Relaxed structures from a DFT study of B on C's site next to B on Si's site in SiC (P63mc)

They can include metastable forms and reference structures, such as a clean host or a free molecule. Learned potentials proposed many of the starting structures, and made any amorphous part.

A periodic cell (B2C199Si199, charge -2), relaxed in HSE06:
400
Lattice="15.3638 0 0 -7.6819 13.3055 0 0 0 20.1123" pbc="T T T"
Si 0 0.02 0.038
Si 3.061 0.007 0.01
Si 6.143 0.003 0.003
Si 9.22 0.003 0.003
Si 12.302 0.007 0.01
Si 4.597 2.659 0.008
Si 7.682 2.661 0.003
Si 10.766 2.659 0.008
Si -3.069 5.315 0.008
Si 0 5.313 0.007
Si 3.068 5.315 0.008
Si 6.143 5.321 0.003
Si 9.22 5.321 0.003
Si -4.61 7.983 0.003
Si -1.537 7.981 0.003
Si 1.536 7.981 0.003
Si 4.61 7.983 0.003
Si 7.682 7.987 0.003
Si -3.078 10.648 0.003
Si 0 10.646 0.002
Si 3.077 10.648 0.003
Si 6.154 10.654 0.01
Si 9.209 10.654 0.01
Si -1.514 2.642 0.053
Si 1.513 2.642 0.053
C 6.153 0 1.887
C 9.21 0 1.887
C -1.453 2.638 1.93
C 1.452 2.638 1.931
C 4.591 2.659 1.89
C 7.682 2.661 1.888
C 10.772 2.659 1.89
C -3.066 5.32 1.89
C 0 5.328 1.887
C 3.065 5.32 1.89
C 6.143 5.321 1.888
C 9.22 5.321 1.888
C -4.604 7.979 1.888
C -1.536 7.984 1.887
C 1.535 7.984 1.887
C 4.603 7.979 1.888
C 7.682 7.984 1.888
C -6.137 10.636 1.889
C -3.07 10.645 1.888
C 0 10.645 1.887
C 3.07 10.645 1.888
C 6.136 10.636 1.889
C -4.579 13.304 1.887
C 4.579 13.304 1.887
B 0 0.168 1.954
B 0 1.838 2.529
Si 3.014 1.772 2.51
Si 6.134 1.775 2.512
Si 9.229 1.775 2.512
Si 12.35 1.772 2.51
Si -1.52 4.402 2.51
Si 1.519 4.402 2.51
Si 4.599 4.431 2.511
Si 7.682 4.435 2.512
Si 10.764 4.431 2.511
Si -3.07 7.089 2.513
Si 0 7.09 2.513
Si 3.069 7.089 2.513
Si 6.144 7.098 2.512
Si 9.219 7.098 2.512
Si -4.614 9.76 2.512
Si -1.538 9.758 2.513
Si 1.538 9.758 2.513
Si 4.613 9.76 2.512
Si 7.682 9.773 2.511
Si -6.158 12.449 2.513
Si -3.072 12.426 2.512
Si 0 12.422 2.513
Si 3.071 12.426 2.512
Si 6.157 12.449 2.513
C 0 1.8 4.313
C 3.068 1.772 4.408
C 6.144 1.775 4.407
C 9.219 1.775 4.407
C 12.295 1.772 4.408
C -1.537 4.442 4.407
C 1.536 4.442 4.407
C 4.608 4.435 4.406
C 7.682 4.436 4.406
C 10.756 4.435 4.406
C -3.073 7.097 4.408
C 0 7.098 4.407
C 3.072 7.097 4.408
C 6.145 7.097 4.407
C 9.218 7.097 4.407
C -4.607 9.755 4.408
C -1.536 9.758 4.407
C 1.535 9.758 4.407
C 4.607 9.755 4.408
C 7.682 9.761 4.409
C -6.126 12.409 4.427
C -3.068 12.419 4.408
C 0 12.42 4.408
C 3.067 12.419 4.408
C 6.125 12.409 4.427
Si 0 0.032 4.953
Si 3.068 -0.001 5.024
Si 6.143 0.001 5.024
Si 9.22 0.001 5.024
Si 12.295 -0.001 5.024
Si -1.505 2.65 4.989
Si 1.504 2.65 4.989
Si 4.597 2.657 5.019
Si 7.682 2.66 5.022
Si 10.766 2.657 5.019
Si -3.066 5.319 5.021
Si 0 5.318 5.02
Si 3.066 5.319 5.021
Si 6.143 5.322 5.023
Si 9.221 5.322 5.023
Si -4.608 7.985 5.024
Si -1.536 7.983 5.024
Si 1.536 7.983 5.024
Si 4.607 7.985 5.024
Si 7.682 7.99 5.022
Si -3.075 10.647 5.023
Si 0 10.645 5.024
Si 3.074 10.647 5.023
Si -6.143 10.654 5.025
Si 6.142 10.654 5.025
C 0 0.008 6.887
C 3.077 0.003 6.918
C 6.146 0.002 6.915
C 9.217 0.002 6.915
C 12.286 0.003 6.918
C -1.535 2.662 6.901
C 1.534 2.662 6.901
C 4.609 2.662 6.912
C 7.682 2.662 6.913
C 10.754 2.662 6.912
C -3.073 5.323 6.913
C 0 5.324 6.913
C 3.073 5.323 6.913
C 6.145 5.323 6.913
C 9.218 5.323 6.913
C -4.61 7.983 6.914
C -1.537 7.984 6.914
C 1.536 7.984 6.914
C 4.609 7.983 6.914
C 7.682 7.983 6.914
C -3.073 10.645 6.914
C 0 10.645 6.914
C 3.072 10.645 6.914
C 6.145 10.642 6.918
C 9.218 10.642 6.918
Si 1.53 0.889 7.524
Si 4.607 0.889 7.54
Si 7.682 0.888 7.539
Si 10.757 0.889 7.54
Si 13.834 0.889 7.524
Si 0 3.543 7.529
Si 3.066 3.544 7.53
Si 6.143 3.548 7.537
Si 9.22 3.548 7.537
Si 12.298 3.544 7.53
Si -1.536 6.208 7.537
Si 1.535 6.208 7.537
Si 4.607 6.209 7.538
Si 7.682 6.21 7.538
Si 10.756 6.209 7.538
Si -3.074 8.871 7.539
Si 0 8.871 7.539
Si 3.073 8.871 7.539
Si 6.146 8.873 7.54
Si 9.217 8.873 7.54
Si -4.612 11.535 7.538
Si -1.538 11.533 7.539
Si 1.537 11.533 7.539
Si 4.611 11.535 7.538
Si 7.682 11.544 7.524
C 1.536 0.888 9.428
C 4.61 0.889 9.435
C 7.682 0.888 9.434
C 10.753 0.889 9.435
C 13.828 0.888 9.428
C 0 3.549 9.429
C 3.072 3.549 9.43
C 6.145 3.549 9.433
C 9.218 3.549 9.433
C 12.291 3.548 9.43
C -1.537 6.21 9.433
C 1.536 6.21 9.433
C 4.609 6.209 9.434
C 7.682 6.209 9.434
C 10.754 6.209 9.434
C -3.073 8.871 9.434
C 0 8.871 9.434
C 3.073 8.871 9.434
C 6.146 8.87 9.435
C 9.218 8.87 9.435
C -4.609 11.532 9.434
C -1.537 11.532 9.434
C 1.536 11.532 9.434
C 4.608 11.532 9.434
C 7.682 11.535 9.427
Si 0 0.002 10.047
Si 3.07 0.002 10.05
Si 12.293 0.002 10.05
Si -1.536 2.661 10.048
Si 1.535 2.661 10.048
Si -6.148 10.647 10.05
Si 6.147 10.647 10.05
Si 6.145 0.002 10.054
Si 9.218 0.002 10.054
Si 4.608 2.662 10.052
Si 7.682 2.662 10.053
Si 10.756 2.662 10.052
Si -3.073 5.321 10.051
Si 0 5.321 10.051
Si 3.072 5.321 10.051
Si 6.145 5.322 10.053
Si 9.218 5.322 10.053
Si -4.61 7.983 10.054
Si -1.537 7.983 10.053
Si 1.536 7.983 10.053
Si 4.609 7.983 10.054
Si 7.682 7.984 10.054
Si -3.074 10.646 10.053
Si 0 10.645 10.054
Si 3.073 10.646 10.053
C 0 0.001 11.937
C 3.072 0.001 11.938
C 6.146 0.001 11.941
C 9.218 0.001 11.941
C 12.291 0.001 11.938
C -1.537 2.662 11.937
C 1.536 2.662 11.937
C 4.609 2.662 11.94
C 7.682 2.662 11.942
C 10.754 2.662 11.94
C -3.073 5.323 11.94
C 0 5.323 11.939
C 3.073 5.323 11.94
C 6.145 5.323 11.942
C 9.218 5.323 11.942
C -4.609 7.983 11.941
C -1.537 7.984 11.941
C 1.536 7.984 11.941
C 4.609 7.983 11.941
C 7.682 7.983 11.942
C -6.146 10.645 11.938
C -3.073 10.645 11.94
C 0 10.645 11.941
C 3.072 10.645 11.94
C 6.146 10.645 11.938
Si 0 1.775 12.568
Si 3.072 1.775 12.569
Si 6.144 1.775 12.571
Si 9.219 1.775 12.571
Si 12.292 1.775 12.569
Si -1.536 4.435 12.569
Si 1.536 4.435 12.569
Si 4.608 4.436 12.571
Si 7.682 4.436 12.571
Si 10.755 4.436 12.571
Si -3.073 7.096 12.571
Si 0 7.096 12.571
Si 3.072 7.096 12.571
Si 6.145 7.097 12.571
Si 9.218 7.097 12.571
Si -4.61 9.758 12.569
Si -1.537 9.758 12.571
Si 1.536 9.758 12.571
Si 4.609 9.758 12.569
Si 7.682 9.759 12.57
Si -6.147 12.42 12.568
Si -3.074 12.419 12.569
Si 0 12.419 12.571
Si 3.073 12.419 12.569
Si 6.146 12.42 12.568
C 0 1.775 14.457
C 3.072 1.775 14.46
C 6.145 1.775 14.463
C 9.219 1.775 14.463
C 12.291 1.775 14.46
C -1.537 4.437 14.459
C 1.536 4.437 14.459
C 4.608 4.436 14.463
C 7.682 4.436 14.463
C 10.755 4.436 14.463
C -3.073 7.096 14.463
C 0 7.096 14.462
C 3.072 7.096 14.463
C 6.145 7.097 14.463
C 9.218 7.097 14.463
C -4.609 9.757 14.46
C -1.537 9.758 14.462
C 1.536 9.758 14.462
C 4.608 9.757 14.46
C 7.682 9.758 14.461
C -6.146 12.419 14.458
C -3.072 12.419 14.459
C 0 12.419 14.462
C 3.072 12.419 14.459
C 6.145 12.419 14.458
Si 0 0.001 15.087
Si 3.072 0 15.084
Si 6.144 0 15.086
Si 9.219 0 15.086
Si 12.291 0 15.084
Si -1.535 2.662 15.085
Si 1.535 2.662 15.085
Si 4.606 2.662 15.089
Si 7.682 2.662 15.087
Si 10.757 2.661 15.089
Si -3.072 5.321 15.089
Si 0 5.321 15.087
Si 3.071 5.321 15.089
Si 6.145 5.323 15.087
Si 9.219 5.322 15.087
Si -4.609 7.984 15.087
Si -1.537 7.983 15.087
Si 1.536 7.983 15.087
Si 4.609 7.984 15.087
Si 7.682 7.985 15.087
Si -6.146 10.646 15.086
Si -3.074 10.645 15.086
Si 0 10.645 15.086
Si 3.073 10.645 15.086
Si 6.145 10.646 15.086
C 0 0.002 16.963
C 3.074 -0.001 16.963
C 6.145 0.001 16.969
C 9.218 0.001 16.969
C 12.289 -0.001 16.963
C -1.535 2.664 16.962
C 1.534 2.664 16.962
C 4.606 2.662 16.972
C 7.682 2.662 16.971
C 10.757 2.662 16.972
C -3.072 5.32 16.973
C 0 5.321 16.971
C 3.071 5.32 16.973
C 6.145 5.322 16.971
C 9.218 5.322 16.971
C -4.609 7.983 16.97
C -1.537 7.983 16.97
C 1.536 7.983 16.97
C 4.609 7.983 16.97
C 7.682 7.984 16.97
C -6.145 10.645 16.966
C -3.073 10.645 16.969
C 0 10.645 16.97
C 3.073 10.645 16.969
C 6.144 10.645 16.965
Si 1.537 0.891 17.603
Si 4.606 0.887 17.604
Si 7.682 0.887 17.602
Si 10.758 0.887 17.604
Si 13.826 0.891 17.603
Si 0 3.543 17.611
Si 3.064 3.544 17.614
Si 6.142 3.547 17.605
Si 9.221 3.547 17.605
Si 12.299 3.544 17.614
Si -1.536 6.207 17.604
Si 1.535 6.207 17.604
Si 4.607 6.208 17.604
Si 7.682 6.21 17.603
Si 10.757 6.208 17.604
Si -3.073 8.871 17.603
Si 0 8.87 17.602
Si 3.073 8.871 17.602
Si 6.145 8.874 17.604
Si 9.218 8.874 17.604
Si -4.612 11.534 17.604
Si -1.538 11.532 17.602
Si 1.537 11.532 17.602
Si 4.612 11.534 17.604
Si 7.682 11.535 17.607
C 1.546 0.895 19.467
C 4.61 0.887 19.49
C 7.682 0.887 19.49
C 10.753 0.887 19.49
C 13.817 0.895 19.467
C 0 3.546 19.493
C 3.06 3.543 19.504
C 6.142 3.547 19.494
C 9.221 3.547 19.494
C 12.303 3.543 19.504
C -1.536 6.21 19.492
C 1.535 6.21 19.492
C 4.606 6.208 19.492
C 7.682 6.209 19.493
C 10.757 6.208 19.492
C -3.073 8.871 19.492
C 0 8.871 19.492
C 3.072 8.871 19.492
C 6.144 8.871 19.492
C 9.219 8.871 19.492
C -4.61 11.533 19.491
C -1.537 11.532 19.491
C 1.536 11.532 19.491
C 4.61 11.533 19.491
C 7.682 11.53 19.48

A periodic cell (B2C199Si199), relaxed in DD-r2SCAN (15.1% exact exchange):
400
Lattice="15.3472 0 0 -7.6736 13.291 0 0 0 20.0951" pbc="T T T"
Si 3.068 0.002 0
Si 6.14 0 0
Si 9.207 0 0
Si 12.279 0.002 0
Si -1.503 2.647 0.025
Si 1.502 2.647 0.025
Si 4.594 2.654 0.006
Si 7.673 2.657 0.001
Si 10.752 2.654 0.006
Si -3.065 5.31 0
Si 3.064 5.31 0
Si 6.137 5.313 0.002
Si 9.21 5.313 0.002
Si -4.602 7.97 -0.001
Si -1.535 7.975 0
Si 1.534 7.975 0
Si 4.602 7.97 -0.001
Si 7.673 7.974 0.001
Si -3.07 10.633 0
Si 0 10.633 0
Si 3.069 10.633 0
B 7.673 13.084 1.81
C 3.111 0.003 1.887
C 6.149 0.001 1.884
C 9.198 0.001 1.884
C 12.236 0.003 1.887
C -1.411 2.597 1.938
C 1.411 2.597 1.938
C 4.577 2.654 1.891
C 7.673 2.657 1.886
C 10.769 2.654 1.891
C -3.061 5.3 1.885
C 0 5.32 1.883
C 3.06 5.3 1.885
C 6.136 5.312 1.886
C 9.211 5.312 1.886
C -4.598 7.961 1.884
C -1.534 7.973 1.885
C 1.533 7.973 1.885
C 4.597 7.961 1.884
C 7.673 7.973 1.887
C -3.065 10.632 1.886
C 0 10.632 1.885
C 3.065 10.632 1.886
C 6.127 10.61 1.883
C 9.22 10.61 1.883
Si 3.029 1.763 2.532
Si 6.13 1.771 2.514
Si 9.216 1.771 2.514
Si 12.318 1.763 2.532
Si -1.52 4.428 2.522
Si 1.52 4.428 2.522
Si 4.6 4.424 2.515
Si 7.673 4.428 2.513
Si 10.746 4.424 2.515
Si -3.062 7.08 2.516
Si 0 7.091 2.513
Si 3.061 7.08 2.516
Si 6.138 7.085 2.514
Si 9.209 7.085 2.514
Si -4.592 9.733 2.515
Si -1.533 9.745 2.513
Si 1.532 9.745 2.513
Si 4.591 9.733 2.515
Si 7.673 9.748 2.518
Si -3.048 12.408 2.515
Si 0 12.406 2.514
Si 3.048 12.408 2.515
Si -6.049 12.387 2.555
Si 6.048 12.387 2.555
B 0 2.186 2.655
C 0 1.82 4.257
C 3.072 1.768 4.414
C 6.139 1.772 4.404
C 9.208 1.772 4.404
C 12.274 1.768 4.414
C -1.537 4.437 4.405
C 1.536 4.437 4.405
C 4.604 4.43 4.405
C 7.673 4.431 4.404
C 10.743 4.43 4.405
C -3.069 7.088 4.404
C 0 7.088 4.403
C 3.068 7.088 4.404
C 6.139 7.089 4.404
C 9.208 7.089 4.404
C -4.601 9.744 4.404
C -1.534 9.745 4.404
C 1.533 9.745 4.404
C 4.601 9.744 4.404
C 7.673 9.753 4.407
C -6.112 12.401 4.43
C -3.062 12.404 4.406
C 0 12.405 4.405
C 3.062 12.404 4.406
C 6.111 12.401 4.43
Si 0 0.022 4.951
Si 3.082 -0.001 5.042
Si 6.142 0 5.027
Si 9.205 0 5.027
Si 12.264 -0.001 5.042
Si -1.535 2.656 5.003
Si 1.534 2.656 5.003
Si 4.605 2.658 5.026
Si 7.673 2.658 5.024
Si 10.741 2.658 5.026
Si -3.071 5.318 5.026
Si 0 5.318 5.028
Si 3.071 5.318 5.026
Si 6.139 5.317 5.025
Si 9.208 5.317 5.025
Si -4.604 7.974 5.025
Si -1.535 7.975 5.025
Si 1.534 7.975 5.025
Si 4.603 7.974 5.025
Si 7.673 7.977 5.024
Si -6.134 10.632 5.033
Si -3.067 10.632 5.026
Si 0 10.633 5.025
Si 3.066 10.632 5.026
Si 6.133 10.632 5.033
C 0 0.019 6.864
C 3.076 0.002 6.918
C 6.14 0.001 6.911
C 9.207 0.001 6.911
C 12.271 0.002 6.918
C -1.529 2.657 6.892
C 1.529 2.657 6.892
C 4.605 2.659 6.909
C 7.673 2.659 6.909
C 10.742 2.659 6.909
C -3.07 5.317 6.908
C 0 5.318 6.909
C 3.069 5.317 6.908
C 6.139 5.317 6.908
C 9.208 5.317 6.908
C -4.605 7.975 6.909
C -1.535 7.975 6.909
C 1.534 7.975 6.909
C 4.604 7.975 6.909
C 7.673 7.975 6.909
C -6.138 10.632 6.912
C -3.069 10.633 6.909
C 0 10.633 6.909
C 3.068 10.633 6.909
C 6.137 10.632 6.912
Si 1.532 0.888 7.524
Si 4.607 0.888 7.542
Si 7.673 0.887 7.539
Si 10.739 0.888 7.542
Si 13.814 0.888 7.524
Si 0 3.544 7.53
Si 3.067 3.543 7.529
Si 6.139 3.546 7.537
Si 9.208 3.546 7.537
Si 12.28 3.543 7.529
Si -1.535 6.203 7.537
Si 1.535 6.203 7.537
Si 4.604 6.203 7.537
Si 7.673 6.203 7.537
Si 10.742 6.203 7.537
Si -3.07 8.861 7.537
Si 0 8.861 7.538
Si 3.069 8.861 7.537
Si 6.139 8.861 7.539
Si 9.207 8.861 7.539
Si -4.603 11.52 7.539
Si -1.534 11.52 7.538
Si 1.534 11.52 7.538
Si 4.602 11.52 7.539
Si 7.673 11.531 7.518
C 1.533 0.887 9.418
C 4.606 0.888 9.43
C 7.673 0.887 9.429
C 10.741 0.888 9.43
C 13.813 0.887 9.418
C 0 3.545 9.421
C 3.068 3.544 9.421
C 6.139 3.545 9.427
C 9.208 3.545 9.427
C 12.279 3.544 9.421
C -1.535 6.203 9.426
C 1.535 6.203 9.426
C 4.604 6.203 9.427
C 7.673 6.203 9.427
C 10.742 6.203 9.427
C -3.07 8.861 9.427
C 0 8.861 9.427
C 3.069 8.861 9.427
C 6.139 8.861 9.428
C 9.208 8.861 9.428
C -4.603 11.519 9.427
C -1.535 11.52 9.428
C 1.534 11.52 9.428
C 4.603 11.519 9.427
C 7.673 11.526 9.414
Si 0 0.003 10.041
Si 3.069 0.002 10.044
Si 6.139 0.001 10.049
Si 9.207 0.001 10.049
Si 12.278 0.002 10.044
Si -1.534 2.658 10.042
Si 1.534 2.658 10.042
Si 4.604 2.66 10.047
Si 7.673 2.659 10.049
Si 10.743 2.66 10.047
Si -3.07 5.316 10.045
Si 0 5.316 10.045
Si 3.069 5.316 10.045
Si 6.139 5.317 10.048
Si 9.208 5.317 10.048
Si -4.605 7.975 10.048
Si -1.535 7.975 10.048
Si 1.535 7.975 10.048
Si 4.604 7.975 10.048
Si 7.673 7.975 10.048
Si -6.14 10.635 10.042
Si -3.069 10.633 10.048
Si 0 10.633 10.048
Si 3.069 10.633 10.048
Si 6.14 10.635 10.042
C 0 0.001 11.926
C 3.069 0.001 11.928
C 6.139 0.001 11.933
C 9.207 0.001 11.933
C 12.278 0.001 11.928
C -1.535 2.659 11.927
C 1.535 2.659 11.927
C 4.604 2.66 11.931
C 7.673 2.659 11.933
C 10.743 2.66 11.931
C -3.07 5.316 11.93
C 0 5.317 11.929
C 3.07 5.316 11.93
C 6.139 5.317 11.933
C 9.208 5.317 11.933
C -4.604 7.974 11.932
C -1.535 7.975 11.932
C 1.535 7.975 11.932
C 4.604 7.974 11.932
C 7.673 7.974 11.932
C -6.14 10.633 11.927
C -3.069 10.633 11.931
C 0 10.633 11.932
C 3.069 10.633 11.931
C 6.14 10.634 11.927
Si 0 1.773 12.555
Si 3.069 1.773 12.557
Si 6.138 1.773 12.561
Si 9.208 1.773 12.561
Si 12.277 1.773 12.557
Si -1.535 4.431 12.557
Si 1.534 4.431 12.556
Si 4.604 4.431 12.561
Si 7.673 4.431 12.562
Si 10.743 4.431 12.561
Si -3.07 7.088 12.56
Si 0 7.089 12.559
Si 3.069 7.088 12.56
Si 6.139 7.089 12.561
Si 9.208 7.089 12.561
Si -4.605 9.747 12.557
Si -1.535 9.747 12.56
Si 1.534 9.747 12.56
Si 4.604 9.747 12.557
Si 7.673 9.747 12.557
Si -6.14 12.406 12.555
Si -3.07 12.405 12.558
Si 0 12.405 12.561
Si 3.069 12.405 12.558
Si 6.139 12.406 12.555
C 0 1.773 14.444
C 3.069 1.773 14.447
C 12.277 1.773 14.447
C -1.535 4.432 14.446
C 1.534 4.432 14.446
C 0 7.089 14.449
C -4.603 9.746 14.447
C 4.603 9.746 14.447
C 7.673 9.746 14.447
C -6.139 12.405 14.445
C -3.069 12.404 14.447
C 3.068 12.404 14.447
C 6.138 12.405 14.445
C 6.138 1.773 14.452
C 9.209 1.773 14.452
C 4.603 4.43 14.452
C 7.673 4.431 14.452
C 10.743 4.43 14.452
C -3.07 7.087 14.451
C 3.069 7.087 14.451
C 6.138 7.088 14.451
C 9.208 7.088 14.451
C -1.535 9.746 14.45
C 1.534 9.746 14.45
C 0 12.405 14.451
Si 0 0.001 15.064
Si 3.071 -0.001 15.065
Si 6.138 0 15.071
Si 9.208 0 15.071
Si 12.276 -0.001 15.065
Si -1.535 2.661 15.064
Si 1.534 2.661 15.064
Si 4.602 2.659 15.074
Si 7.673 2.659 15.073
Si 10.745 2.659 15.074
Si -3.069 5.315 15.073
Si 0 5.317 15.069
Si 3.068 5.315 15.073
Si 6.138 5.316 15.073
Si 9.208 5.316 15.073
Si -4.604 7.974 15.071
Si -1.535 7.974 15.071
Si 1.534 7.974 15.071
Si 4.603 7.974 15.071
Si 7.673 7.974 15.071
Si -6.138 10.632 15.065
Si -3.07 10.633 15.07
Si 0 10.633 15.071
Si 3.069 10.633 15.07
Si 6.137 10.632 15.065
C 0 0.001 16.948
C -1.534 2.663 16.944
C 1.533 2.663 16.944
C -6.136 10.63 16.948
C 6.135 10.63 16.948
C -4.601 13.289 16.946
C 4.6 13.289 16.946
C 6.139 0 16.955
C 9.208 0 16.955
C 4.6 2.659 16.96
C 7.673 2.658 16.958
C 10.746 2.659 16.96
C -3.068 5.313 16.96
C 0 5.317 16.954
C 3.068 5.313 16.96
C 6.138 5.315 16.958
C 9.209 5.315 16.958
C -4.604 7.973 16.956
C -1.535 7.974 16.956
C 1.534 7.974 16.956
C 4.603 7.973 16.956
C 7.673 7.973 16.955
C -3.07 10.632 16.955
C 0 10.632 16.956
C 3.069 10.632 16.955
Si 1.543 0.894 17.564
Si 4.604 0.885 17.584
Si 7.673 0.886 17.584
Si 10.742 0.885 17.584
Si 13.803 0.894 17.564
Si 0 3.544 17.579
Si 3.062 3.54 17.593
Si 6.136 3.543 17.588
Si 9.21 3.543 17.588
Si 12.285 3.54 17.593
Si -1.534 6.202 17.584
Si 1.534 6.202 17.584
Si 4.603 6.2 17.585
Si 7.673 6.201 17.586
Si 10.744 6.2 17.585
Si -3.07 8.861 17.584
Si 0 8.861 17.584
Si 3.069 8.861 17.584
Si 6.138 8.859 17.583
Si 9.209 8.859 17.583
Si -4.605 11.52 17.581
Si -1.535 11.519 17.584
Si 1.534 11.519 17.584
Si 4.604 11.52 17.581
Si 7.673 11.512 17.565
C 1.55 0.899 19.44
C 13.797 0.899 19.44
C 4.604 0.884 19.474
C 7.673 0.886 19.473
C 10.742 0.884 19.474
C 0 3.548 19.469
C 3.051 3.535 19.494
C 6.134 3.541 19.479
C 9.213 3.541 19.479
C 12.295 3.535 19.494
C -1.534 6.203 19.475
C 1.534 6.203 19.475
C 4.601 6.197 19.476
C 7.673 6.2 19.477
C 10.746 6.197 19.476
C -3.069 8.86 19.475
C 0 8.86 19.475
C 3.069 8.86 19.475
C 6.137 8.858 19.474
C 9.21 8.858 19.474
C -4.605 11.52 19.473
C -1.535 11.518 19.474
C 1.534 11.518 19.474
C 4.605 11.52 19.473
C 7.673 11.5 19.45
Si 0 0.021 20
Si 0 5.317 20.092
Si -6.138 10.633 20.093
Si 6.137 10.633 20.093
